Relaxed structures from a DFT study of Th at the Σ9 (114)[1-10] symmetric tilt grain boundary in fcc Ir

They can include metastable forms and reference structures, such as a clean host or a free molecule. Learned potentials proposed many of the starting structures, and made any amorphous part.

A periodic cell (Ir199Th), relaxed in r2SCAN with the first 36 atoms held:
200
Lattice="10.8752 0 0 5.4376 11.5349 0 0 0 23.2829" pbc="T T T"
Ir 4.758 9.458 0.509
Ir 7.477 9.458 0.509
Ir 10.196 9.458 0.509
Ir 12.914 9.458 0.509
Ir 3.399 4.571 0.567
Ir 6.117 4.571 0.567
Ir 8.836 4.571 0.567
Ir 11.555 4.571 0.567
Ir 0.68 0.226 0.78
Ir 3.399 0.226 0.78
Ir 6.117 0.226 0.78
Ir 8.836 0.226 0.78
Ir 6.117 7.232 1.702
Ir 8.836 7.232 1.702
Ir 11.555 7.232 1.702
Ir 14.274 7.232 1.702
Ir 2.039 2.496 1.785
Ir 4.758 2.496 1.785
Ir 7.477 2.496 1.785
Ir 10.196 2.496 1.785
Ir 4.758 4.405 21.476
Ir 7.477 4.405 21.476
Ir 10.196 4.405 21.476
Ir 12.914 4.405 21.476
Ir 6.117 8.802 21.663
Ir 8.836 8.802 21.663
Ir 11.555 8.802 21.663
Ir 14.274 8.802 21.663
Ir 2.039 1.825 22.407
Ir 4.758 1.825 22.407
Ir 7.477 1.825 22.407
Ir 10.196 1.825 22.407
Ir 4.758 6.691 22.827
Ir 7.477 6.691 22.827
Ir 10.196 6.691 22.827
Ir 12.914 6.691 22.827
Ir 6.117 9.692 2.716
Ir 8.838 9.692 2.716
Ir 11.556 9.69 2.719
Ir 14.275 9.691 2.718
Ir 4.761 5.183 2.868
Ir 7.477 5.186 2.873
Ir 10.193 5.183 2.868
Ir 12.915 5.185 2.873
Ir 0.678 0.713 3.376
Ir 3.398 0.713 3.377
Ir 6.117 0.711 3.377
Ir 8.834 0.711 3.377
Ir 4.759 7.765 3.954
Ir 7.477 7.765 3.951
Ir 10.196 7.765 3.954
Ir 12.915 7.763 3.955
Ir 3.4 3.266 4.168
Ir 6.121 3.265 4.168
Ir 8.836 3.266 4.169
Ir 11.556 3.267 4.168
Ir 7.478 10.38 4.876
Ir 10.196 10.375 4.88
Ir 12.915 10.377 4.881
Ir 15.634 10.376 4.88
Ir 3.398 5.827 5.178
Ir 6.12 5.832 5.184
Ir 8.833 5.833 5.186
Ir 11.556 5.828 5.178
Ir 2.041 1.367 5.603
Ir 4.76 1.365 5.603
Ir 7.478 1.364 5.609
Ir 10.196 1.365 5.603
Ir 6.121 8.447 6.2
Ir 8.834 8.447 6.2
Ir 11.554 8.441 6.199
Ir 14.277 8.441 6.199
Ir 4.759 3.884 6.446
Ir 7.476 3.886 6.449
Ir 10.193 3.884 6.446
Ir 2.039 3.884 6.45
Ir 6.122 10.967 7.124
Ir 8.834 10.966 7.124
Ir 11.556 10.961 7.132
Ir 14.275 10.961 7.132
Ir 4.785 6.489 7.417
Ir 10.17 6.489 7.418
Ir 12.915 6.505 7.448
Ir 7.477 6.514 7.469
Ir 3.396 1.949 7.878
Ir 6.117 1.943 7.88
Ir 8.836 1.942 7.88
Ir 11.556 1.949 7.878
Ir 7.477 9.042 8.51
Ir 12.915 9.037 8.509
Ir 4.769 9.051 8.503
Ir 10.185 9.051 8.503
Ir 3.405 4.587 8.626
Ir 6.119 4.574 8.63
Ir 8.835 4.574 8.629
Ir 11.549 4.587 8.625
Ir 2.042 0.092 9.441
Ir 4.743 0.108 9.408
Ir 7.479 0.086 9.438
Ir 10.214 0.108 9.409
Ir 3.434 7.093 9.696
Ir 11.52 7.093 9.698
Ir 6.119 7.122 9.813
Ir 8.835 7.121 9.811
Ir 2.039 2.723 9.993
Ir 4.771 2.71 9.987
Ir 7.477 2.714 9.999
Ir 10.183 2.711 9.987
Ir 6.118 9.708 10.766
Ir 8.84 9.708 10.766
Ir 11.548 9.72 10.764
Ir 14.284 9.721 10.764
Ir 3.42 4.787 11.178
Ir 6.127 4.831 11.181
Ir 8.829 4.832 11.181
Ir 11.536 4.787 11.177
Ir 3.394 2.176 12.161
Ir 6.114 2.171 12.16
Ir 8.841 2.17 12.159
Ir 11.56 2.177 12.161
Ir 4.855 6.888 12.25
Ir 10.101 6.894 12.244
Ir 7.477 7.042 12.177
Th 12.916 7.205 12.189
Ir 7.479 11.364 12.377
Ir 10.178 11.391 12.366
Ir 12.915 11.377 12.371
Ir 15.655 11.39 12.367
Ir 2.04 4.311 13.357
Ir 4.757 4.33 13.358
Ir 7.478 4.318 13.358
Ir 10.199 4.33 13.358
Ir 6.121 9.076 13.448
Ir 8.834 9.073 13.451
Ir 11.501 9.297 13.463
Ir 14.331 9.297 13.463
Ir 2.039 1.799 14.357
Ir 4.756 1.841 14.363
Ir 7.477 1.841 14.361
Ir 10.198 1.841 14.363
Ir 3.437 6.287 14.622
Ir 11.52 6.288 14.623
Ir 6.128 6.36 14.554
Ir 8.828 6.361 14.552
Ir 7.478 10.835 15.038
Ir 10.156 10.87 15.08
Ir 12.915 10.863 15.072
Ir 15.675 10.871 15.079
Ir 3.398 3.76 15.616
Ir 6.12 3.769 15.614
Ir 8.835 3.769 15.614
Ir 11.556 3.761 15.616
Ir 4.753 8.293 15.815
Ir 7.478 8.282 15.825
Ir 10.203 8.293 15.816
Ir 12.915 8.277 15.799
Ir 6.118 1.179 16.55
Ir 8.836 1.179 16.55
Ir 0.679 1.173 16.553
Ir 3.399 1.173 16.554
Ir 4.78 5.675 16.905
Ir 7.478 5.69 16.866
Ir 10.175 5.675 16.905
Ir 12.915 5.686 16.872
Ir 6.125 10.173 17.287
Ir 8.83 10.173 17.288
Ir 11.553 10.179 17.28
Ir 14.277 10.179 17.28
Ir 2.039 3.107 17.863
Ir 4.756 3.1 17.873
Ir 7.477 3.101 17.867
Ir 10.199 3.099 17.873
Ir 6.12 7.647 18.103
Ir 8.834 7.648 18.102
Ir 11.555 7.646 18.094
Ir 14.274 7.646 18.094
Ir 2.04 0.572 18.79
Ir 4.761 0.568 18.792
Ir 7.477 0.568 18.79
Ir 10.193 0.567 18.792
Ir 3.4 5.018 19.157
Ir 6.117 5.015 19.152
Ir 8.838 5.014 19.153
Ir 11.553 5.018 19.157
Ir 4.76 9.58 19.548
Ir 10.194 9.58 19.548
Ir 12.915 9.581 19.544
Ir 7.477 9.584 19.553
Ir 3.397 2.49 20.168
Ir 6.117 2.491 20.169
Ir 8.835 2.49 20.169
Ir 11.556 2.49 20.168
Ir 4.756 6.966 20.28
Ir 7.477 6.962 20.281
Ir 10.197 6.966 20.28
Ir 12.914 6.963 20.278
Ir 6.116 11.438 21.088
Ir 8.837 11.438 21.087
Ir 11.556 11.437 21.086
Ir 14.272 11.436 21.086

A periodic cell (Ir199Th), relaxed in r2SCAN with the first 36 atoms held:
200
Lattice="10.8752 0 0 5.4376 11.5349 0 0 0 23.2829" pbc="T T T"
Ir 4.758 9.458 0.509
Ir 7.477 9.458 0.509
Ir 10.196 9.458 0.509
Ir 12.914 9.458 0.509
Ir 3.399 4.571 0.567
Ir 6.117 4.571 0.567
Ir 8.836 4.571 0.567
Ir 11.555 4.571 0.567
Ir 0.68 0.226 0.78
Ir 3.399 0.226 0.78
Ir 6.117 0.226 0.78
Ir 8.836 0.226 0.78
Ir 6.117 7.232 1.702
Ir 8.836 7.232 1.702
Ir 11.555 7.232 1.702
Ir 14.274 7.232 1.702
Ir 2.039 2.496 1.785
Ir 4.758 2.496 1.785
Ir 7.477 2.496 1.785
Ir 10.196 2.496 1.785
Ir 4.758 4.405 21.476
Ir 7.477 4.405 21.476
Ir 10.196 4.405 21.476
Ir 12.914 4.405 21.476
Ir 6.117 8.802 21.663
Ir 8.836 8.802 21.663
Ir 11.555 8.802 21.663
Ir 14.274 8.802 21.663
Ir 2.039 1.825 22.407
Ir 4.758 1.825 22.407
Ir 7.477 1.825 22.407
Ir 10.196 1.825 22.407
Ir 4.758 6.691 22.827
Ir 7.477 6.691 22.827
Ir 10.196 6.691 22.827
Ir 12.914 6.691 22.827
Ir 6.118 9.719 2.716
Ir 8.838 9.718 2.717
Ir 11.556 9.717 2.718
Ir 14.274 9.718 2.716
Ir 4.757 5.185 2.864
Ir 7.479 5.185 2.863
Ir 10.195 5.186 2.863
Ir 12.917 5.186 2.864
Ir 0.679 0.746 3.398
Ir 3.398 0.745 3.399
Ir 6.117 0.744 3.399
Ir 8.835 0.744 3.399
Ir 4.759 7.792 3.948
Ir 7.477 7.791 3.948
Ir 10.195 7.791 3.949
Ir 12.915 7.791 3.949
Ir 3.399 3.29 4.195
Ir 6.119 3.291 4.196
Ir 8.838 3.29 4.195
Ir 11.556 3.293 4.197
Ir 7.477 10.42 4.884
Ir 10.196 10.418 4.885
Ir 12.916 10.419 4.885
Ir 15.635 10.42 4.883
Ir 3.402 5.848 5.16
Ir 6.118 5.847 5.159
Ir 8.833 5.848 5.16
Ir 11.556 5.848 5.164
Ir 2.041 1.401 5.65
Ir 4.759 1.398 5.655
Ir 7.479 1.398 5.655
Ir 10.198 1.402 5.651
Ir 6.118 8.488 6.184
Ir 8.834 8.486 6.184
Ir 11.556 8.483 6.183
Ir 14.278 8.486 6.184
Ir 2.041 3.924 6.476
Ir 4.758 3.921 6.473
Ir 7.477 3.922 6.473
Ir 10.194 3.925 6.476
Ir 6.118 11.03 7.142
Ir 8.836 11.027 7.143
Ir 11.556 11.027 7.145
Ir 14.276 11.027 7.143
Ir 4.766 6.544 7.412
Ir 7.471 6.544 7.412
Ir 10.191 6.542 7.407
Ir 12.921 6.543 7.407
Ir 3.394 2 7.955
Ir 6.117 1.995 7.96
Ir 8.841 2.001 7.955
Ir 11.555 2.005 7.951
Ir 4.763 9.113 8.47
Ir 7.473 9.112 8.47
Ir 10.195 9.113 8.46
Ir 12.916 9.114 8.461
Ir 6.118 4.626 8.645
Ir 11.556 4.637 8.644
Ir 3.401 4.632 8.65
Ir 8.834 4.632 8.651
Ir 2.034 0.115 9.477
Ir 4.755 0.112 9.476
Ir 7.486 0.111 9.477
Ir 10.206 0.116 9.479
Ir 3.425 7.13 9.642
Ir 8.811 7.13 9.642
Ir 11.556 7.135 9.636
Ir 6.118 7.132 9.689
Ir 2.039 2.842 10.081
Ir 4.752 2.834 10.074
Ir 7.483 2.835 10.075
Ir 10.197 2.843 10.082
Ir 6.12 9.605 10.782
Ir 8.821 9.622 10.767
Ir 11.557 9.605 10.767
Ir 14.294 9.619 10.768
Ir 3.395 5.038 11.218
Ir 6.118 5.008 11.207
Ir 8.843 5.039 11.218
Ir 11.556 5.024 11.241
Ir 10.173 7.423 11.867
Ir 12.938 7.423 11.868
Ir 4.756 7.255 12.031
Ir 7.48 7.256 12.032
Ir 3.407 1.852 12.078
Ir 6.117 1.934 12.105
Ir 8.827 1.852 12.078
Ir 11.555 1.891 12.088
Ir 10.188 11.213 12.411
Ir 12.925 11.213 12.411
Ir 7.471 11.182 12.46
Ir 15.643 11.182 12.46
Ir 2.107 4.056 13.227
Ir 10.131 4.055 13.227
Ir 4.769 4.21 13.276
Ir 7.467 4.21 13.275
Ir 11.557 9.161 13.536
Ir 6.119 9.022 13.566
Ir 8.849 9.029 13.567
Ir 14.264 9.029 13.567
Th 11.554 6.322 14.19
Ir 2.047 1.732 14.345
Ir 10.188 1.731 14.345
Ir 4.758 1.793 14.34
Ir 7.477 1.793 14.34
Ir 6.117 6.321 14.396
Ir 3.486 6.263 14.471
Ir 8.747 6.264 14.472
Ir 7.479 10.778 15.087
Ir 10.188 10.825 15.073
Ir 12.925 10.825 15.073
Ir 15.634 10.778 15.087
Ir 3.386 3.729 15.561
Ir 6.118 3.733 15.568
Ir 8.85 3.729 15.561
Ir 11.556 3.665 15.585
Ir 4.759 8.202 15.832
Ir 7.476 8.203 15.832
Ir 10.175 8.26 15.878
Ir 12.936 8.259 15.876
Ir 0.68 1.104 16.544
Ir 6.118 1.15 16.532
Ir 3.399 1.151 16.54
Ir 8.837 1.151 16.54
Ir 10.189 5.65 16.837
Ir 12.922 5.649 16.838
Ir 4.756 5.658 16.815
Ir 7.48 5.658 16.815
Ir 6.118 10.126 17.292
Ir 11.555 10.149 17.288
Ir 8.818 10.174 17.32
Ir 14.292 10.172 17.319
Ir 2.039 3.084 17.846
Ir 4.755 3.086 17.842
Ir 7.481 3.086 17.842
Ir 10.198 3.085 17.846
Ir 6.117 7.595 18.099
Ir 8.835 7.609 18.111
Ir 11.555 7.601 18.09
Ir 14.275 7.609 18.11
Ir 2.044 0.545 18.787
Ir 10.191 0.544 18.787
Ir 4.762 0.552 18.784
Ir 7.473 0.552 18.783
Ir 6.118 5.011 19.099
Ir 11.555 5.016 19.104
Ir 3.414 4.989 19.159
Ir 8.82 4.989 19.16
Ir 4.761 9.559 19.557
Ir 7.474 9.559 19.557
Ir 10.198 9.562 19.551
Ir 12.913 9.563 19.552
Ir 11.555 2.483 20.148
Ir 3.396 2.477 20.16
Ir 6.117 2.484 20.152
Ir 8.839 2.477 20.16
Ir 4.763 6.941 20.287
Ir 7.471 6.941 20.287
Ir 10.197 6.938 20.285
Ir 12.914 6.937 20.285
Ir 6.118 11.434 21.094
Ir 8.837 11.43 21.098
Ir 11.555 11.433 21.095
Ir 14.273 11.43 21.098

A periodic cell (Ir199Th), relaxed in r2SCAN with the first 36 atoms held:
200
Lattice="10.8752 0 0 5.4376 11.5349 0 0 0 23.2829" pbc="T T T"
Ir 4.758 9.458 0.509
Ir 7.477 9.458 0.509
Ir 10.196 9.458 0.509
Ir 12.914 9.458 0.509
Ir 3.399 4.571 0.567
Ir 6.117 4.571 0.567
Ir 8.836 4.571 0.567
Ir 11.555 4.571 0.567
Ir 0.68 0.226 0.78
Ir 3.399 0.226 0.78
Ir 6.117 0.226 0.78
Ir 8.836 0.226 0.78
Ir 6.117 7.232 1.702
Ir 8.836 7.232 1.702
Ir 11.555 7.232 1.702
Ir 14.274 7.232 1.702
Ir 2.039 2.496 1.785
Ir 4.758 2.496 1.785
Ir 7.477 2.496 1.785
Ir 10.196 2.496 1.785
Ir 4.758 4.405 21.476
Ir 7.477 4.405 21.476
Ir 10.196 4.405 21.476
Ir 12.914 4.405 21.476
Ir 6.117 8.802 21.663
Ir 8.836 8.802 21.663
Ir 11.555 8.802 21.663
Ir 14.274 8.802 21.663
Ir 2.039 1.825 22.407
Ir 4.758 1.825 22.407
Ir 7.477 1.825 22.407
Ir 10.196 1.825 22.407
Ir 4.758 6.691 22.827
Ir 7.477 6.691 22.827
Ir 10.196 6.691 22.827
Ir 12.914 6.691 22.827
Ir 6.118 9.713 2.709
Ir 8.842 9.71 2.713
Ir 11.556 9.726 2.729
Ir 14.269 9.71 2.713
Ir 4.759 5.193 2.868
Ir 7.476 5.192 2.867
Ir 10.196 5.197 2.871
Ir 12.914 5.198 2.872
Ir 0.68 0.747 3.387
Ir 3.42 0.741 3.366
Ir 6.118 0.749 3.397
Ir 8.815 0.74 3.366
Ir 4.747 7.792 3.949
Ir 7.488 7.792 3.949
Ir 10.199 7.801 3.962
Ir 12.912 7.801 3.963
Ir 3.404 3.303 4.196
Ir 6.118 3.304 4.199
Ir 8.833 3.303 4.196
Ir 11.556 3.306 4.211
Ir 7.498 10.411 4.85
Ir 10.196 10.43 4.892
Ir 12.915 10.43 4.893
Ir 15.613 10.41 4.85
Ir 3.409 5.886 5.175
Ir 6.118 5.861 5.18
Ir 8.828 5.886 5.175
Ir 11.555 5.868 5.185
Ir 2.054 1.421 5.577
Ir 10.183 1.421 5.577
Ir 4.763 1.416 5.66
Ir 7.474 1.416 5.66
Ir 6.118 8.417 6.156
Ir 8.834 8.511 6.213
Ir 11.555 8.504 6.215
Ir 14.277 8.512 6.212
Ir 2.048 3.943 6.475
Ir 10.187 3.943 6.475
Ir 4.757 3.951 6.481
Ir 7.478 3.951 6.481
Ir 6.118 10.87 7.019
Ir 11.555 11.041 7.158
Ir 8.814 11.056 7.163
Ir 14.298 11.056 7.161
Ir 10.195 6.571 7.443
Ir 12.917 6.57 7.443
Ir 4.759 6.583 7.464
Ir 7.478 6.583 7.463
Ir 6.118 1.994 7.991
Ir 3.497 2.077 7.952
Ir 8.74 2.076 7.953
Th 11.556 1.715 8.154
Ir 10.184 9.139 8.506
Ir 12.926 9.138 8.504
Ir 4.763 9.187 8.552
Ir 7.472 9.186 8.552
Ir 3.388 4.649 8.657
Ir 6.118 4.644 8.663
Ir 8.847 4.648 8.657
Ir 11.556 4.644 8.655
Ir 4.762 0.141 9.466
Ir 7.48 0.141 9.466
Ir 3.394 7.142 9.703
Ir 8.841 7.142 9.702
Ir 6.118 7.151 9.72
Ir 11.556 7.182 9.722
Ir 2.196 0.15 10.085
Ir 10.042 0.155 10.09
Ir 4.769 2.875 10.128
Ir 7.467 2.875 10.129
Ir 2.086 2.962 10.217
Ir 10.149 2.964 10.217
Ir 11.556 9.578 10.814
Ir 6.119 9.55 10.879
Ir 8.856 9.465 10.901
Ir 14.256 9.468 10.9
Ir 6.118 5.026 11.234
Ir 11.556 5.05 11.223
Ir 3.421 5.061 11.233
Ir 8.815 5.061 11.233
Ir 3.403 1.729 12.078
Ir 8.833 1.729 12.078
Ir 11.555 1.715 12.059
Ir 6.117 1.807 12.087
Ir 4.757 7.244 12.084
Ir 7.479 7.244 12.084
Ir 10.199 7.224 12.093
Ir 12.912 7.223 12.093
Ir 10.227 11.108 12.511
Ir 12.885 11.108 12.512
Ir 15.619 11.05 12.614
Ir 7.496 11.051 12.612
Ir 2.043 4.17 13.259
Ir 4.758 4.174 13.273
Ir 7.479 4.174 13.273
Ir 10.194 4.171 13.259
Ir 8.85 8.964 13.645
Ir 11.556 8.979 13.612
Ir 14.263 8.964 13.645
Ir 6.119 8.963 13.652
Ir 2.037 1.75 14.321
Ir 10.198 1.75 14.321
Ir 4.758 1.756 14.326
Ir 7.477 1.756 14.325
Ir 3.396 6.259 14.446
Ir 6.118 6.271 14.431
Ir 8.841 6.259 14.445
Ir 11.556 6.263 14.436
Ir 10.199 10.782 15.112
Ir 12.912 10.782 15.112
Ir 7.482 10.785 15.164
Ir 15.63 10.785 15.165
Ir 3.399 3.704 15.558
Ir 6.118 3.701 15.561
Ir 8.837 3.704 15.558
Ir 11.555 3.705 15.552
Ir 4.757 8.175 15.862
Ir 7.479 8.174 15.862
Ir 10.2 8.179 15.856
Ir 12.911 8.179 15.856
Ir 0.68 1.135 16.529
Ir 3.4 1.134 16.537
Ir 6.117 1.133 16.542
Ir 8.835 1.134 16.538
Ir 4.758 5.638 16.797
Ir 7.477 5.638 16.797
Ir 10.197 5.639 16.797
Ir 12.913 5.639 16.796
Ir 6.118 10.119 17.328
Ir 8.847 10.118 17.314
Ir 11.555 10.122 17.306
Ir 14.264 10.118 17.314
Ir 2.04 3.073 17.842
Ir 4.758 3.071 17.843
Ir 7.478 3.071 17.843
Ir 10.196 3.073 17.842
Ir 6.118 7.578 18.12
Ir 8.839 7.579 18.119
Ir 11.555 7.579 18.121
Ir 14.271 7.579 18.119
Ir 2.037 0.541 18.786
Ir 4.757 0.54 18.787
Ir 7.478 0.54 18.787
Ir 10.197 0.541 18.786
Ir 3.399 5.003 19.104
Ir 6.117 5.005 19.102
Ir 8.835 5.002 19.104
Ir 11.555 5.003 19.099
Ir 4.755 9.554 19.563
Ir 7.48 9.553 19.563
Ir 10.198 9.553 19.56
Ir 12.912 9.553 19.56
Ir 3.398 2.479 20.155
Ir 6.117 2.48 20.154
Ir 8.837 2.479 20.155
Ir 11.555 2.481 20.155
Ir 4.757 6.924 20.294
Ir 7.478 6.925 20.294
Ir 10.196 6.921 20.297
Ir 12.913 6.921 20.297
Ir 6.117 11.428 21.089
Ir 8.838 11.427 21.092
Ir 11.555 11.428 21.094
Ir 14.273 11.427 21.092

A slab (Ir199Th), relaxed in r2SCAN with the first 36 atoms held:
200
Lattice="10.8752 0 0 5.4376 11.5349 0 0 0 35.73" pbc="T T F"
Ir 2.04 4.224 15.573
Ir 4.759 4.224 15.573
Ir 7.477 4.224 15.573
Ir 10.196 4.224 15.573
Ir 6.118 8.422 16.151
Ir 8.837 8.422 16.151
Ir 11.555 8.422 16.151
Ir 14.274 8.422 16.151
Ir 2.04 1.862 16.715
Ir 4.759 1.862 16.715
Ir 7.477 1.862 16.715
Ir 10.196 1.862 16.715
Ir 4.759 6.303 17.214
Ir 7.477 6.303 17.214
Ir 10.196 6.303 17.214
Ir 12.915 6.303 17.214
Ir 4.759 9.906 17.844
Ir 7.477 9.906 17.844
Ir 10.196 9.906 17.844
Ir 12.915 9.906 17.844
Ir 3.399 4.138 17.882
Ir 6.118 4.138 17.882
Ir 8.837 4.138 17.882
Ir 11.555 4.138 17.882
Ir 0.68 0.536 18.513
Ir 3.399 0.536 18.513
Ir 6.118 0.536 18.513
Ir 8.837 0.536 18.513
Ir 6.118 7.629 19.012
Ir 8.837 7.629 19.012
Ir 11.555 7.629 19.012
Ir 14.274 7.629 19.012
Ir 2.04 2.655 19.575
Ir 4.759 2.655 19.575
Ir 7.477 2.655 19.575
Ir 10.196 2.655 19.575
Ir 3.401 1.842 6.499
Ir 6.12 1.842 6.499
Ir 8.838 1.842 6.499
Ir 11.557 1.842 6.499
Ir 7.48 11.047 7.016
Ir 10.198 11.047 7.016
Ir 12.917 11.047 7.016
Ir 15.636 11.047 7.016
Ir 2.042 4.011 7.608
Ir 4.76 4.011 7.608
Ir 7.479 4.011 7.608
Ir 10.198 4.011 7.608
Ir 6.119 8.862 7.997
Ir 8.838 8.862 7.997
Ir 11.557 8.862 7.997
Ir 14.276 8.862 7.997
Ir 2.041 1.547 8.662
Ir 4.759 1.547 8.662
Ir 7.478 1.547 8.662
Ir 10.197 1.547 8.662
Ir 3.401 6.06 8.78
Ir 6.12 6.06 8.78
Ir 8.839 6.06 8.78
Ir 11.558 6.059 8.78
Ir 7.479 10.556 9.517
Ir 10.198 10.556 9.517
Ir 12.917 10.556 9.517
Ir 15.635 10.556 9.517
Ir 3.4 3.507 9.859
Ir 6.119 3.507 9.859
Ir 8.838 3.507 9.859
Ir 11.556 3.507 9.859
Ir 4.759 7.958 10.163
Ir 7.478 7.958 10.163
Ir 10.196 7.958 10.163
Ir 12.915 7.958 10.163
Ir 0.681 0.902 10.874
Ir 3.4 0.902 10.874
Ir 6.119 0.902 10.874
Ir 8.838 0.902 10.874
Ir 4.759 5.462 11.094
Ir 7.478 5.462 11.094
Ir 10.197 5.462 11.094
Ir 12.915 5.462 11.094
Ir 6.119 9.915 11.723
Ir 8.838 9.915 11.723
Ir 11.556 9.915 11.723
Ir 14.275 9.915 11.723
Ir 2.041 2.855 12.109
Ir 4.759 2.855 12.109
Ir 7.478 2.855 12.109
Ir 10.197 2.855 12.109
Ir 6.119 7.391 12.469
Ir 8.837 7.39 12.468
Ir 11.556 7.391 12.468
Ir 14.275 7.39 12.468
Ir 2.041 0.29 13.168
Ir 4.759 0.29 13.168
Ir 7.478 0.29 13.168
Ir 10.197 0.29 13.167
Ir 3.399 4.801 13.339
Ir 6.118 4.801 13.339
Ir 8.837 4.801 13.339
Ir 11.556 4.801 13.339
Ir 4.759 9.324 14.005
Ir 7.478 9.323 14.005
Ir 10.197 9.324 14.005
Ir 12.916 9.324 14.005
Ir 3.4 2.228 14.401
Ir 6.118 2.228 14.401
Ir 8.837 2.228 14.401
Ir 11.556 2.228 14.401
Ir 4.759 6.699 14.641
Ir 7.478 6.699 14.641
Ir 10.196 6.699 14.641
Ir 12.915 6.699 14.641
Ir 6.117 11.209 15.566
Ir 8.836 11.207 15.567
Ir 11.555 11.211 15.565
Ir 14.274 11.206 15.567
Ir 4.758 5.437 20.161
Ir 7.476 5.436 20.162
Ir 10.195 5.442 20.159
Ir 12.914 5.442 20.16
Ir 6.117 9.984 20.153
Ir 8.836 9.985 20.152
Ir 11.555 9.985 20.152
Ir 14.274 9.985 20.152
Ir 0.68 0.925 21.083
Ir 3.398 0.926 21.081
Ir 6.118 0.925 21.081
Ir 8.838 0.926 21.081
Ir 4.758 7.99 21.326
Ir 7.477 7.99 21.325
Ir 10.195 7.991 21.328
Ir 12.916 7.991 21.328
Ir 3.396 3.551 21.733
Ir 6.118 3.553 21.726
Ir 8.841 3.552 21.733
Ir 11.556 3.559 21.717
Ir 7.477 10.563 22.384
Ir 10.197 10.563 22.384
Ir 12.913 10.563 22.383
Ir 15.633 10.563 22.384
Ir 3.397 6.055 22.566
Ir 6.118 6.058 22.567
Ir 8.84 6.056 22.566
Ir 11.556 6.058 22.566
Ir 4.759 1.623 23.247
Ir 7.477 1.623 23.247
Ir 2.036 1.613 23.252
Ir 10.2 1.613 23.253
Ir 6.118 8.617 23.618
Ir 8.84 8.614 23.617
Ir 11.556 8.62 23.626
Ir 14.272 8.614 23.617
Ir 2.041 4.136 23.995
Ir 10.195 4.136 23.995
Ir 4.76 4.154 24.008
Ir 7.476 4.155 24.008
Ir 6.118 11.226 24.636
Ir 8.835 11.217 24.627
Ir 11.555 11.235 24.631
Ir 14.276 11.217 24.626
Ir 4.753 6.668 24.861
Ir 7.484 6.669 24.862
Ir 10.213 6.661 24.873
Ir 12.9 6.661 24.874
Ir 3.407 2.198 25.51
Ir 8.829 2.198 25.51
Ir 6.118 2.203 25.553
Ir 11.556 2.208 25.579
Ir 4.759 9.257 25.856
Ir 7.477 9.258 25.857
Ir 10.194 9.299 25.87
Ir 12.917 9.3 25.87
Ir 3.382 4.788 26.229
Ir 6.119 4.786 26.223
Ir 8.856 4.788 26.23
Ir 11.557 4.806 26.27
Ir 2.045 0.297 26.947
Ir 4.76 0.323 26.929
Ir 7.479 0.323 26.929
Ir 10.194 0.296 26.947
Ir 6.118 7.316 27.069
Ir 8.85 7.306 27.074
Ir 11.556 7.291 27.093
Ir 14.262 7.306 27.074
Ir 2.079 3.029 27.698
Ir 10.159 3.028 27.698
Ir 4.761 3.075 27.718
Ir 7.477 3.075 27.717
Ir 6.119 9.804 28.1
Ir 8.821 9.824 28.101
Ir 11.556 9.757 28.13
Ir 14.292 9.824 28.101
Ir 3.547 5.293 28.725
Ir 8.692 5.294 28.726
Ir 6.119 5.282 28.776
Ir 4.761 7.651 29.233
Ir 7.477 7.652 29.232
Ir 10.167 7.746 29.239
Ir 12.946 7.745 29.238
Th 11.555 5.096 29.317
